Relaxed structures from a DFT study of these cases:
- the etch step (*O)(*Si)(*SiCl)SiCl + Cl2(g) → (*O)(*Si)SiCl2 + *SiCl2 (Cl2 breaking the Si-Si dimer bond; O inserted in one of its back bonds) on Si(100)-(2×1), with one Cl on each dimer atom
- the etch step Cl2(g) → Cl (on the site's neighbour Si) + Cl (on the site's own Si), with the surface's Si-Si (the named bond) parted (the first reaction of Cl2 near the Si-Si dimer bond of (*O)(*Si)(*SiCl)SiCl; O inserted in one of its back bonds) on Si(100)-(2×1), with one Cl on each dimer atom

They can include metastable forms, forms that only their symmetry keeps from distorting, and reference structures, such as a clean host or a free molecule. Many lattices were held, and may come from another functional. Learned potentials proposed many of the starting structures, and made any amorphous part.

A slab (10 Cl, 16 H, 1 O and 56 Si atoms), relaxed in r2SCAN+rVV10 with the first 32 atoms held:
83
Lattice="10.8715 0 0 0 10.8715 0 0 0 25" pbc="T T F"
H 0.805 0.805 6.004
H 6.24 0.804 6
H 1.913 1.913 6.004
H 7.35 1.914 6
H 3.523 3.523 6.004
H 8.958 3.522 6
H 4.63 4.63 6.004
H 10.068 4.632 6
H 0.804 6.24 6
H 6.241 6.241 6.004
H 1.914 7.35 6
H 7.348 7.348 6.004
H 3.522 8.958 6
H 8.959 8.959 6.004
H 4.632 10.068 6
H 10.066 10.066 6.004
Si 0 0 6.927
Si 5.436 0 6.927
Si 2.718 2.718 6.927
Si 8.154 2.718 6.927
Si 0 5.436 6.927
Si 5.436 5.436 6.927
Si 2.718 8.154 6.927
Si 8.154 8.154 6.927
Si 4.077 1.359 8.286
Si 9.513 1.359 8.286
Si 1.359 4.077 8.286
Si 6.795 4.077 8.286
Si 4.077 6.795 8.286
Si 9.513 6.795 8.286
Si 1.359 9.513 8.286
Si 6.795 9.513 8.286
Si 2.724 0.013 9.64
Si 8.133 0.026 9.64
Si 5.453 2.707 9.642
Si 8.178 5.41 9.646
Si 2.695 5.451 9.643
Si 0.035 8.124 9.636
Si 5.417 8.155 9.62
Si 10.851 2.729 9.662
Si 4.067 4.076 10.938
Si 6.787 6.784 10.922
Si 9.533 9.517 10.895
Si 1.371 1.385 10.987
Si 4.071 9.509 10.995
Si 6.792 1.376 11.067
Si 9.492 4.054 11.091
Si 1.362 6.779 11.078
Si 8.178 8.15 12.195
Si 2.759 2.746 12.342
Si 5.41 5.44 12.26
Si 10.861 10.862 12.263
Si 2.711 8.21 12.411
Si 5.45 10.816 12.382
Si 8.093 2.739 12.525
Si 0.01 5.39 12.47
Si 4.288 6.968 13.62
Si 3.991 1.234 13.678
Si 9.573 1.312 13.729
Si 9.398 6.783 13.657
Si 1.244 9.505 13.737
Si 6.977 9.535 13.654
Si 1.401 4.005 13.823
Si 6.593 4.149 13.799
Si 7.611 5.939 14.949
Si 6.082 7.825 14.892
Si 10.292 8.542 14.887
Si 8.763 10.362 14.932
Si 2.148 0.409 14.953
Si 0.491 2.173 14.954
O 2.19 4.879 14.992
Si 5.224 2.618 15.062
Si 3.26 6.017 15.413
Cl 6.747 1.805 16.149
Cl 2.367 7.498 16.447
Cl 3.742 2.744 16.517
Cl 5.645 8.668 16.724
Cl 8.149 5.343 16.842
Cl 4.742 5.506 16.755
Cl 0.028 2.707 16.886
Cl 10.304 7.938 16.857
Cl 2.439 10.701 16.906
Cl 8.683 10.639 16.978

A slab (10 Cl, 16 H, 1 O and 56 Si atoms), relaxed in r2SCAN+rVV10 with the first 32 atoms held:
83
Lattice="10.8715 0 0 0 10.8715 0 0 0 27.5" pbc="T T F"
H 0.805 0.805 6.004
H 6.24 0.804 6
H 1.913 1.913 6.004
H 7.35 1.914 6
H 3.523 3.523 6.004
H 8.958 3.522 6
H 4.63 4.63 6.004
H 10.068 4.632 6
H 0.804 6.24 6
H 6.241 6.241 6.004
H 1.914 7.35 6
H 7.348 7.348 6.004
H 3.522 8.958 6
H 8.959 8.959 6.004
H 4.632 10.068 6
H 10.066 10.066 6.004
Si 0 0 6.927
Si 5.436 0 6.927
Si 2.718 2.718 6.927
Si 8.154 2.718 6.927
Si 0 5.436 6.927
Si 5.436 5.436 6.927
Si 2.718 8.154 6.927
Si 8.154 8.154 6.927
Si 4.077 1.359 8.286
Si 9.513 1.359 8.286
Si 1.359 4.077 8.286
Si 6.795 4.077 8.286
Si 4.077 6.795 8.286
Si 9.513 6.795 8.286
Si 1.359 9.513 8.286
Si 6.795 9.513 8.286
Si 8.131 0.021 9.64
Si 5.449 2.706 9.644
Si 10.856 2.733 9.636
Si 8.165 5.417 9.629
Si 2.7 5.456 9.641
Si 0.034 8.123 9.639
Si 5.413 8.177 9.643
Si 2.738 10.851 9.654
Si 1.369 1.376 10.939
Si 4.084 4.097 10.935
Si 6.8 6.801 10.917
Si 9.529 9.512 10.901
Si 9.489 4.059 11.038
Si 6.778 1.357 11.066
Si 1.364 6.778 11.081
Si 4.075 9.501 11.091
Si 8.167 8.165 12.222
Si 0.014 10.858 12.231
Si 2.714 2.764 12.271
Si 5.458 5.446 12.257
Si 10.824 5.417 12.423
Si 5.42 0.017 12.48
Si 8.151 2.701 12.452
Si 2.731 8.122 12.497
Si 9.529 1.225 13.691
Si 3.995 1.456 13.741
Si 1.241 3.927 13.706
Si 6.765 4.144 13.714
Si 9.45 6.856 13.693
Si 6.886 9.471 13.69
Si 1.311 9.569 13.713
Si 4.228 6.765 13.765
Si 2.197 0.499 14.941
Si 0.407 2.117 14.92
O 1.99 4.772 14.913
Si 7.676 5.947 14.935
Si 6.02 7.709 14.924
Si 10.397 8.625 14.91
Si 8.674 10.318 14.934
Si 5.032 3.182 14.976
Si 3.557 5.071 15.251
Cl 5.695 2.496 16.798
Cl 10.828 2.71 16.833
Cl 0.059 8.078 16.82
Cl 5.58 8.358 16.827
Cl 2.682 0.02 16.88
Cl 8.159 5.447 16.869
Cl 8.275 10.816 16.886
Cl 3.634 5.596 17.228
Cl 2.827 3.189 19.042
Cl 2.211 1.665 20.176

A slab (10 Cl, 16 H, 1 O and 56 Si atoms), relaxed in r2SCAN+rVV10 with the first 32 atoms held:
83
Lattice="10.8715 0 0 0 10.8715 0 0 0 27.5" pbc="T T F"
H 0.805 0.805 6.004
H 6.24 0.804 6
H 1.913 1.913 6.004
H 7.35 1.914 6
H 3.523 3.523 6.004
H 8.958 3.522 6
H 4.63 4.63 6.004
H 10.068 4.632 6
H 0.804 6.24 6
H 6.241 6.241 6.004
H 1.914 7.35 6
H 7.348 7.348 6.004
H 3.522 8.958 6
H 8.959 8.959 6.004
H 4.632 10.068 6
H 10.066 10.066 6.004
Si 0 0 6.927
Si 5.436 0 6.927
Si 2.718 2.718 6.927
Si 8.154 2.718 6.927
Si 0 5.436 6.927
Si 5.436 5.436 6.927
Si 2.718 8.154 6.927
Si 8.154 8.154 6.927
Si 4.077 1.359 8.286
Si 9.513 1.359 8.286
Si 1.359 4.077 8.286
Si 6.795 4.077 8.286
Si 4.077 6.795 8.286
Si 9.513 6.795 8.286
Si 1.359 9.513 8.286
Si 6.795 9.513 8.286
Si 8.129 0.023 9.64
Si 5.449 2.705 9.644
Si 10.856 2.734 9.635
Si 8.164 5.417 9.629
Si 2.7 5.455 9.642
Si 0.034 8.123 9.638
Si 5.412 8.178 9.643
Si 2.739 10.851 9.653
Si 1.37 1.378 10.936
Si 4.085 4.096 10.938
Si 6.795 6.799 10.918
Si 9.526 9.51 10.898
Si 9.49 4.059 11.036
Si 6.778 1.359 11.069
Si 1.365 6.781 11.082
Si 4.074 9.503 11.09
Si 8.165 8.164 12.22
Si 0.012 10.858 12.224
Si 2.717 2.759 12.272
Si 5.454 5.448 12.263
Si 10.825 5.418 12.421
Si 5.42 0.016 12.483
Si 8.151 2.706 12.451
Si 2.735 8.124 12.498
Si 9.524 1.222 13.684
Si 4 1.457 13.748
Si 1.245 3.928 13.699
Si 6.766 4.147 13.716
Si 9.45 6.856 13.692
Si 6.884 9.468 13.691
Si 1.308 9.57 13.707
Si 4.221 6.762 13.774
Si 2.188 0.505 14.931
Si 0.398 2.122 14.906
O 1.99 4.762 14.912
Si 7.673 5.952 14.936
Si 6.013 7.709 14.926
Si 10.395 8.628 14.908
Si 8.671 10.317 14.932
Si 5.036 3.187 14.98
Si 3.553 5.068 15.27
Cl 5.715 2.493 16.794
Cl 10.818 2.732 16.814
Cl 0.056 8.089 16.82
Cl 5.57 8.353 16.829
Cl 2.656 0.003 16.879
Cl 8.156 5.463 16.873
Cl 8.273 10.816 16.883
Cl 3.618 5.559 17.243
Cl 2.853 2.3 19.063
Cl 3.271 3.679 20.44

A slab (10 Cl, 16 H, 1 O and 56 Si atoms), relaxed in r2SCAN+rVV10 with the first 32 atoms held:
83
Lattice="10.8715 0 0 0 10.8715 0 0 0 27.5" pbc="T T F"
H 0.805 0.805 6.004
H 6.24 0.804 6
H 1.913 1.913 6.004
H 7.35 1.914 6
H 3.523 3.523 6.004
H 8.958 3.522 6
H 4.63 4.63 6.004
H 10.068 4.632 6
H 0.804 6.24 6
H 6.241 6.241 6.004
H 1.914 7.35 6
H 7.348 7.348 6.004
H 3.522 8.958 6
H 8.959 8.959 6.004
H 4.632 10.068 6
H 10.066 10.066 6.004
Si 0 0 6.927
Si 5.436 0 6.927
Si 2.718 2.718 6.927
Si 8.154 2.718 6.927
Si 0 5.436 6.927
Si 5.436 5.436 6.927
Si 2.718 8.154 6.927
Si 8.154 8.154 6.927
Si 4.077 1.359 8.286
Si 9.513 1.359 8.286
Si 1.359 4.077 8.286
Si 6.795 4.077 8.286
Si 4.077 6.795 8.286
Si 9.513 6.795 8.286
Si 1.359 9.513 8.286
Si 6.795 9.513 8.286
Si 8.13 0.023 9.64
Si 5.449 2.705 9.644
Si 10.856 2.734 9.634
Si 8.164 5.418 9.629
Si 2.701 5.455 9.642
Si 0.035 8.122 9.638
Si 5.413 8.178 9.644
Si 2.74 10.851 9.653
Si 1.37 1.377 10.935
Si 4.086 4.097 10.938
Si 6.795 6.798 10.919
Si 9.526 9.509 10.897
Si 9.489 4.059 11.035
Si 6.778 1.359 11.069
Si 1.366 6.781 11.082
Si 4.075 9.503 11.09
Si 8.165 8.164 12.221
Si 0.012 10.857 12.223
Si 2.717 2.759 12.27
Si 5.454 5.447 12.265
Si 10.824 5.418 12.419
Si 5.421 0.015 12.483
Si 8.152 2.705 12.452
Si 2.736 8.123 12.498
Si 9.526 1.221 13.683
Si 4.001 1.457 13.746
Si 1.245 3.928 13.696
Si 6.767 4.145 13.718
Si 9.451 6.856 13.691
Si 6.885 9.468 13.693
Si 1.309 9.569 13.705
Si 4.224 6.763 13.777
Si 2.19 0.503 14.929
Si 0.4 2.121 14.906
O 1.991 4.767 14.905
Si 7.677 5.952 14.936
Si 6.017 7.708 14.929
Si 10.397 8.627 14.907
Si 8.674 10.317 14.932
Si 5.035 3.186 14.982
Si 3.552 5.068 15.27
Cl 5.707 2.492 16.798
Cl 10.813 2.73 16.812
Cl 0.062 8.086 16.818
Cl 5.581 8.344 16.836
Cl 8.163 5.466 16.873
Cl 8.276 10.818 16.883
Cl 2.669 10.864 16.872
Cl 3.61 5.553 17.245
Cl 2.804 2.274 19.057
Cl 3.127 3.659 20.456

A slab (10 Cl, 16 H, 1 O and 56 Si atoms), relaxed in r2SCAN+rVV10 with the first 32 atoms held:
83
Lattice="10.8715 0 0 0 10.8715 0 0 0 27.5" pbc="T T F"
H 0.805 0.805 6.004
H 6.24 0.804 6
H 1.913 1.913 6.004
H 7.35 1.914 6
H 3.523 3.523 6.004
H 8.958 3.522 6
H 4.63 4.63 6.004
H 10.068 4.632 6
H 0.804 6.24 6
H 6.241 6.241 6.004
H 1.914 7.35 6
H 7.348 7.348 6.004
H 3.522 8.958 6
H 8.959 8.959 6.004
H 4.632 10.068 6
H 10.066 10.066 6.004
Si 0 0 6.927
Si 5.436 0 6.927
Si 2.718 2.718 6.927
Si 8.154 2.718 6.927
Si 0 5.436 6.927
Si 5.436 5.436 6.927
Si 2.718 8.154 6.927
Si 8.154 8.154 6.927
Si 4.077 1.359 8.286
Si 9.513 1.359 8.286
Si 1.359 4.077 8.286
Si 6.795 4.077 8.286
Si 4.077 6.795 8.286
Si 9.513 6.795 8.286
Si 1.359 9.513 8.286
Si 6.795 9.513 8.286
Si 8.143 0.012 9.636
Si -0.001 2.719 9.627
Si 5.456 2.695 9.645
Si 8.143 5.427 9.638
Si 2.698 5.464 9.633
Si 0.034 8.131 9.644
Si 5.411 8.162 9.628
Si 2.733 0.005 9.674
Si 4.074 4.094 10.915
Si 9.533 9.518 10.921
Si 1.378 1.42 11
Si 9.49 4.04 10.987
Si 6.754 6.794 10.953
Si 6.791 1.332 11.058
Si 1.389 6.803 11.078
Si 4.074 9.473 11.053
Si 8.136 8.175 12.225
Si 2.723 2.866 12.344
Si 5.402 5.405 12.296
Si 10.817 5.411 12.335
Si 0.035 10.857 12.266
Si 8.195 2.671 12.415
Si 5.441 10.81 12.43
Si 2.768 8.137 12.52
Si 3.991 1.362 13.617
Si 6.8 4.108 13.638
Si 9.443 6.814 13.603
Si 9.593 1.27 13.726
Si 1.254 4.138 13.784
Si 4.261 6.768 13.845
Si 6.921 9.485 13.761
Si 1.327 9.561 13.774
Si 2.202 0.569 14.937
Si 0.471 2.246 14.934
Si 5.428 2.677 14.859
O 1.678 5.29 14.909
Si 7.723 5.868 14.887
Si 10.361 8.546 14.855
Si 6.119 7.657 14.965
Si 8.774 10.314 14.958
Si 2.834 6.168 15.641
Cl 2.631 8.221 16.011
Cl 6.583 1.523 16.083
Cl 4.251 3.679 16.205
Cl 8.15 5.205 16.784
Cl 10.501 7.801 16.775
Cl 2.774 0.362 16.907
Cl 0.014 2.753 16.871
Cl 5.841 8.077 16.962
Cl 8.733 10.561 17.01
Cl 2.73 5.695 17.64

A slab (10 Cl, 16 H, 1 O and 56 Si atoms), relaxed in r2SCAN+rVV10 with the first 32 atoms held:
83
Lattice="10.8715 0 0 0 10.8715 0 0 0 27.5" pbc="T T F"
H 0.805 0.805 6.004
H 6.24 0.804 6
H 1.913 1.913 6.004
H 7.35 1.914 6
H 3.523 3.523 6.004
H 8.958 3.522 6
H 4.63 4.63 6.004
H 10.068 4.632 6
H 0.804 6.24 6
H 6.241 6.241 6.004
H 1.914 7.35 6
H 7.348 7.348 6.004
H 3.522 8.958 6
H 8.959 8.959 6.004
H 4.632 10.068 6
H 10.066 10.066 6.004
Si 0 0 6.927
Si 5.436 0 6.927
Si 2.718 2.718 6.927
Si 8.154 2.718 6.927
Si 0 5.436 6.927
Si 5.436 5.436 6.927
Si 2.718 8.154 6.927
Si 8.154 8.154 6.927
Si 4.077 1.359 8.286
Si 9.513 1.359 8.286
Si 1.359 4.077 8.286
Si 6.795 4.077 8.286
Si 4.077 6.795 8.286
Si 9.513 6.795 8.286
Si 1.359 9.513 8.286
Si 6.795 9.513 8.286
Si 2.725 0.013 9.642
Si 8.133 0.026 9.64
Si 5.452 2.706 9.642
Si 8.179 5.41 9.644
Si 2.695 5.451 9.642
Si 0.035 8.124 9.635
Si 5.417 8.155 9.618
Si 10.852 2.728 9.661
Si 4.067 4.076 10.936
Si 6.787 6.784 10.918
Si 9.534 9.517 10.895
Si 1.372 1.387 10.989
Si 4.071 9.506 10.995
Si 6.791 1.375 11.066
Si 9.492 4.053 11.088
Si 1.361 6.778 11.079
Si 8.176 8.15 12.193
Si 2.757 2.754 12.344
Si 5.413 5.438 12.255
Si 10.863 10.861 12.262
Si 2.712 8.207 12.413
Si 5.449 10.813 12.381
Si 8.095 2.737 12.521
Si 0.007 5.391 12.469
Si 4.29 6.961 13.618
Si 3.987 1.234 13.67
Si 9.573 1.309 13.726
Si 9.393 6.782 13.655
Si 1.244 9.504 13.739
Si 6.976 9.531 13.654
Si 1.396 4.014 13.83
Si 6.598 4.148 13.792
Si 6.081 7.822 14.893
Si 10.287 8.54 14.884
Si 8.761 10.361 14.935
Si 2.145 0.413 14.952
Si 0.488 2.176 14.952
Si 5.231 2.613 15.046
O 2.167 4.897 15.005
Si 7.608 5.935 14.951
Si 3.249 6.029 15.415
Cl 6.745 1.779 16.129
Cl 2.372 7.557 16.397
Cl 3.754 2.757 16.501
Cl 5.657 8.676 16.722
Cl 8.128 5.33 16.846
Cl 4.699 5.532 16.793
Cl 0.018 2.711 16.883
Cl 10.299 7.923 16.851
Cl 2.443 10.725 16.911
Cl 8.69 10.636 16.982
